Relaxed structures: P-3m1 SrMg2As2(0001) on R-3m Ba2NF(10-14)

7 cells of SrMg2As2(0001) on 4 of Ba2NF(10-14), with [1-100] along [1-210]; the film is strained by +4.3% and +4.0% in the plane and −2.3% along its normal. The learned potential PET-MAD placed the film on the substrate, for up to three pairs of terminations. DFT then relaxed up to 6 Å on each side of the interface, with the rest of the substrate held and the rest of the film rigid, and the same atoms of each slab alone.

The interface (42 As, 64 Ba, 32 F, 42 Mg, 32 N and 21 Sr atoms), relaxed in r2SCAN+rVV10:
233
Lattice="-7.9535 0 0 -3.9768 -16.0306 0 0 0 56" pbc="T T F"
Ba -7.949 -15.519 7.01
Ba -3.972 -15.519 7.01
Ba -7.949 -7.504 7.01
Ba -3.972 -7.504 7.01
Ba -7.96 -11.884 7.237
Ba -3.983 -11.884 7.237
F -9.929 -9.691 7.198
F -5.952 -9.691 7.198
Ba -7.96 -3.869 7.237
Ba -3.983 -3.869 7.237
F -5.952 -1.676 7.198
F -1.975 -1.676 7.198
N -9.937 -13.826 7.358
N -5.961 -13.826 7.358
N -5.961 -5.81 7.358
N -1.984 -5.81 7.358
F -7.948 -15.8 9.805
F -3.972 -15.8 9.805
F -7.948 -7.785 9.805
F -3.972 -7.785 9.805
Ba -9.947 -13.666 9.9
Ba -5.97 -13.666 9.9
N -7.954 -11.758 9.921
N -3.977 -11.758 9.921
Ba -5.97 -5.651 9.9
Ba -1.993 -5.651 9.9
N -7.954 -3.743 9.921
N -3.977 -3.743 9.921
Ba -9.944 -9.911 10.024
Ba -5.967 -9.911 10.024
Ba -5.967 -1.896 10.024
Ba -1.99 -1.896 10.024
Ba -7.954 -11.754 12.723
Ba -3.977 -11.754 12.723
Ba -7.954 -3.739 12.723
Ba -3.977 -3.739 12.723
F -9.942 -13.873 12.804
F -5.965 -13.873 12.804
N -9.942 -9.865 12.804
N -5.965 -9.865 12.804
F -5.965 -5.858 12.804
F -1.988 -5.858 12.804
N -5.965 -1.85 12.804
N -1.988 -1.85 12.804
Ba -7.954 -15.992 12.884
Ba -3.977 -15.992 12.884
Ba -7.954 -7.976 12.884
Ba -3.977 -7.976 12.884
Ba -9.942 -9.781 15.546
Ba -5.965 -9.781 15.546
Ba -5.965 -1.766 15.546
Ba -1.988 -1.766 15.546
N -7.954 -15.908 15.627
N -3.977 -15.908 15.627
F -7.954 -11.9 15.627
F -3.977 -11.9 15.627
N -7.954 -7.892 15.627
N -3.977 -7.892 15.627
F -7.954 -3.885 15.627
F -3.977 -3.885 15.627
Ba -9.942 -14.019 15.707
Ba -5.965 -14.019 15.707
Ba -5.965 -6.003 15.707
Ba -1.988 -6.003 15.707
Ba -7.954 -15.823 18.369
Ba -3.977 -15.823 18.369
N -9.942 -13.934 18.449
N -5.965 -13.934 18.449
F -9.942 -9.927 18.449
F -5.965 -9.927 18.449
Ba -7.954 -7.808 18.369
Ba -3.977 -7.808 18.369
N -5.965 -5.919 18.449
N -1.988 -5.919 18.449
F -5.965 -1.912 18.449
F -1.988 -1.912 18.449
Ba -7.954 -12.046 18.53
Ba -3.977 -12.046 18.53
Ba -7.954 -4.03 18.53
Ba -3.977 -4.03 18.53
Ba -9.942 -13.85 21.192
Ba -5.965 -13.85 21.192
Ba -5.965 -5.835 21.192
Ba -1.988 -5.835 21.192
F -7.954 -15.969 21.272
F -3.977 -15.969 21.272
N -7.954 -11.961 21.272
N -3.977 -11.961 21.272
F -7.954 -7.954 21.272
F -3.977 -7.954 21.272
N -7.954 -3.946 21.272
N -3.977 -3.946 21.272
Ba -9.942 -10.072 21.352
Ba -5.965 -10.072 21.352
Ba -5.965 -2.057 21.352
Ba -1.988 -2.057 21.352
Ba -7.949 -11.906 23.93
F -5.993 -14.029 24.05
Ba -3.941 -11.937 23.961
N -9.916 -10.031 24.026
Ba -7.943 -3.88 24.004
Ba -4.002 -3.885 24.004
N -6 -9.984 24.072
N -5.983 -1.966 24.144
N -1.991 -1.973 24.077
Ba -7.898 -8.117 24.238
F -2.034 -6.043 24.191
F -9.9 -13.988 24.297
Ba -3.933 -8.174 24.256
F -5.907 -6.05 24.319
Ba -7.948 -0.109 24.282
Ba -4.077 -0.138 24.304
F -3.991 -12.32 26.576
F -7.9 -4.291 26.629
F -3.995 -4.209 26.716
Ba -6.132 -14.192 26.813
Ba -9.821 -10.169 26.782
Ba -2.019 -2.119 26.792
Ba -5.826 -10.08 26.853
N -4.206 -15.972 27.014
N -3.812 -8.382 27.026
N -7.957 -7.957 27.002
Ba -1.976 -6.253 27.035
Ba -5.972 -1.999 27.074
N -3.987 -0.193 27.067
Ba -5.929 -6.183 27.203
F -7.72 -12.014 27.437
Ba -10.161 -14.128 27.587
Mg -4.547 -15.991 29.011
Mg -8.056 -8.119 29.033
Mg -3.764 -8.749 29.096
Mg -3.805 -0.195 29.142
Mg -7.609 -11.778 29.461
As -10.143 -11.429 29.99
Mg -3.503 -4.61 29.958
As -6.329 -14.134 30.114
As -6.2 -9.492 30.197
As -6.077 -4.746 30.235
Mg -7.474 -2.617 30.235
As -2.135 -2.345 30.182
As -2.26 -6.935 30.282
As -6.268 -0.316 30.323
Sr -4.757 -11.732 31.862
Sr -8.944 -13.918 32.022
Sr -8.909 -9.449 32.125
Sr -4.962 -7.164 32.1
Sr -8.76 -4.97 32.202
Sr -4.79 -2.42 32.243
Sr -0.976 -0.112 32.291
As -3.552 -13.956 34.013
As -7.527 -11.695 33.99
As -3.564 -9.394 34.006
As -7.521 -7.118 34.032
As -3.534 -4.806 33.988
As -7.527 -2.523 33.975
As -3.563 -0.203 34.041
Mg -6.203 -13.97 34.794
Mg -10.18 -11.68 34.794
Mg -6.203 -9.39 34.794
Mg -2.226 -7.1 34.794
Mg -6.203 -4.81 34.794
Mg -2.226 -2.52 34.794
Mg -6.203 -0.23 34.794
Mg -3.553 -13.972 36.686
Mg -7.53 -11.682 36.686
Mg -3.553 -9.392 36.686
Mg -7.529 -7.102 36.686
Mg -3.553 -4.812 36.686
Mg -7.53 -2.522 36.686
Mg -3.553 -0.232 36.686
As -6.204 -13.971 37.469
As -10.18 -11.681 37.469
As -6.204 -9.391 37.469
As -2.227 -7.101 37.469
As -6.204 -4.811 37.469
As -2.227 -2.521 37.469
As -6.204 -0.231 37.469
Sr -8.854 -13.973 39.351
Sr -4.878 -11.683 39.351
Sr -8.854 -9.393 39.351
Sr -4.878 -7.103 39.351
Sr -8.854 -4.812 39.351
Sr -4.878 -2.522 39.351
Sr -0.901 -0.232 39.351
As -3.553 -13.97 41.231
As -7.53 -11.68 41.231
As -3.553 -9.39 41.231
As -7.53 -7.1 41.231
As -3.553 -4.809 41.231
As -7.53 -2.519 41.231
As -3.553 -0.229 41.231
Mg -6.203 -13.97 42.012
Mg -10.18 -11.68 42.012
Mg -6.203 -9.39 42.012
Mg -2.226 -7.1 42.012
Mg -6.203 -4.81 42.012
Mg -2.226 -2.52 42.012
Mg -6.203 -0.23 42.012
Mg -3.553 -13.972 43.905
Mg -7.53 -11.682 43.905
Mg -3.553 -9.392 43.905
Mg -7.529 -7.102 43.905
Mg -3.553 -4.812 43.905
Mg -7.53 -2.522 43.905
Mg -3.553 -0.232 43.905
As -6.204 -13.971 44.688
As -10.18 -11.681 44.688
As -6.204 -9.391 44.688
As -2.227 -7.101 44.688
As -6.204 -4.811 44.688
As -2.227 -2.521 44.688
As -6.204 -0.231 44.688
Sr -8.851 -13.97 46.543
Sr -4.874 -11.68 46.543
Sr -8.851 -9.39 46.543
Sr -4.874 -7.1 46.543
Sr -8.851 -4.81 46.543
Sr -4.874 -2.52 46.543
Sr -0.897 -0.23 46.543
As -3.554 -13.972 48.505
As -7.531 -11.682 48.505
As -3.554 -9.392 48.505
As -7.531 -7.102 48.505
As -3.554 -4.812 48.505
As -7.531 -2.522 48.505
As -3.554 -0.232 48.505
Mg -6.204 -13.969 49.013
Mg -10.181 -11.679 49.013
Mg -6.204 -9.389 49.013
Mg -2.228 -7.099 49.013
Mg -6.204 -4.809 49.013
Mg -2.228 -2.518 49.013
Mg -6.204 -0.229 49.013

The strained slab of P-3m1 SrMg2As2(0001) alone (42 As, 42 Mg and 21 Sr atoms), relaxed in r2SCAN+rVV10:
105
Lattice="-7.9535 0 0 -3.9768 -16.0306 0 0 0 33.6" pbc="T T F"
Mg -3.536 -13.992 7.135
Mg -7.512 -11.702 7.133
Mg -3.535 -9.413 7.136
Mg -7.512 -7.122 7.135
Mg -3.536 -4.832 7.135
Mg -7.513 -2.542 7.134
Mg -3.535 -0.251 7.135
As -6.185 -13.992 7.655
As -10.161 -11.704 7.655
As -6.185 -9.413 7.658
As -2.209 -7.123 7.655
As -6.186 -4.832 7.655
As -2.208 -2.543 7.657
As -6.185 -0.252 7.656
Sr -8.833 -13.992 9.611
Sr -4.858 -11.702 9.609
Sr -8.832 -9.412 9.609
Sr -4.856 -7.123 9.611
Sr -8.834 -4.832 9.609
Sr -4.858 -2.542 9.609
Sr -0.88 -0.252 9.61
As -3.529 -13.994 11.464
As -7.506 -11.703 11.464
As -3.53 -9.413 11.463
As -7.506 -7.124 11.464
As -3.529 -4.833 11.464
As -7.507 -2.543 11.464
As -3.529 -0.253 11.465
Mg -6.179 -13.992 12.247
Mg -10.155 -11.702 12.247
Mg -6.179 -9.412 12.247
Mg -2.202 -7.122 12.247
Mg -6.179 -4.832 12.247
Mg -2.202 -2.542 12.247
Mg -6.179 -0.252 12.247
Mg -3.529 -13.994 14.14
Mg -7.505 -11.704 14.14
Mg -3.529 -9.414 14.14
Mg -7.505 -7.124 14.14
Mg -3.529 -4.834 14.14
Mg -7.505 -2.544 14.14
Mg -3.529 -0.254 14.14
As -6.179 -13.993 14.923
As -10.156 -11.703 14.923
As -6.179 -9.413 14.923
As -2.203 -7.123 14.923
As -6.179 -4.833 14.923
As -2.203 -2.543 14.923
As -6.179 -0.253 14.923
Sr -8.83 -13.995 16.805
Sr -4.854 -11.705 16.805
Sr -8.83 -9.415 16.805
Sr -4.854 -7.125 16.805
Sr -8.83 -4.835 16.805
Sr -4.854 -2.545 16.805
Sr -0.877 -0.255 16.805
As -3.529 -13.992 18.685
As -7.505 -11.702 18.685
As -3.529 -9.412 18.685
As -7.505 -7.122 18.685
As -3.529 -4.832 18.685
As -7.505 -2.542 18.685
As -3.529 -0.252 18.685
Mg -6.179 -13.992 19.466
Mg -10.155 -11.702 19.466
Mg -6.179 -9.412 19.466
Mg -2.202 -7.122 19.466
Mg -6.179 -4.832 19.466
Mg -2.202 -2.542 19.466
Mg -6.179 -0.252 19.466
Mg -3.529 -13.994 21.359
Mg -7.505 -11.704 21.359
Mg -3.529 -9.414 21.359
Mg -7.505 -7.124 21.359
Mg -3.529 -4.834 21.359
Mg -7.505 -2.544 21.359
Mg -3.529 -0.254 21.359
As -6.179 -13.993 22.142
As -10.156 -11.703 22.142
As -6.179 -9.413 22.142
As -2.203 -7.123 22.142
As -6.179 -4.833 22.142
As -2.203 -2.543 22.142
As -6.179 -0.253 22.142
Sr -8.827 -13.992 23.997
Sr -4.85 -11.702 23.997
Sr -8.827 -9.412 23.997
Sr -4.85 -7.122 23.997
Sr -8.827 -4.832 23.997
Sr -4.85 -2.542 23.997
Sr -0.873 -0.252 23.997
As -3.53 -13.995 25.959
As -7.507 -11.704 25.959
As -3.53 -9.414 25.959
As -7.507 -7.124 25.959
As -3.53 -4.834 25.959
As -7.507 -2.544 25.959
As -3.53 -0.254 25.959
Mg -6.18 -13.991 26.466
Mg -10.157 -11.701 26.466
Mg -6.18 -9.411 26.466
Mg -2.203 -7.121 26.466
Mg -6.18 -4.831 26.466
Mg -2.203 -2.541 26.466
Mg -6.18 -0.251 26.466
